Relaxed structures from a DFT study of gaseous BF2(OH2); name: aquadifluoroboron

They can include metastable forms and fragments. An ion may have rearranged or come apart. Learned potentials proposed many of the starting structures.

The neutral form of BF2(OH2) (1 B, 2 F, 2 H and 1 O atoms, doublet), relaxed in ωB97X-D3(BJ):
6
pbc="F F F"
B 0.047 0.19 -0.915
F -1.067 -0.381 -1.397
F 0.066 1.53 -0.777
O -0.002 -0.318 0.862
H 0.293 -1.237 0.908
H 0.663 0.216 1.318

The cation of BF2(OH2) (1 B, 2 F, 2 H and 1 O atoms, charge +1, singlet), relaxed in ωB97X-D3(BJ):
6
pbc="F F F"
B -0.342 0.334 -0.56
F -1.061 -0.447 -1.282
F -0.114 1.596 -0.639
O 0.344 -0.336 0.56
H 0.255 -1.292 0.735
H 0.919 0.145 1.186

The anion of BF2(OH2) (1 B, 2 F, 2 H and 1 O atoms, charge -1, singlet), relaxed in ωB97X-D3(BJ):
6
pbc="F F F"
B -0.752 0.794 -0.287
F -2.086 0.453 -0.102
F -0.758 2.096 -0.76
O 1.616 -1.11 0.353
H 1.058 -1.816 0.692
H 0.923 -0.417 0.104
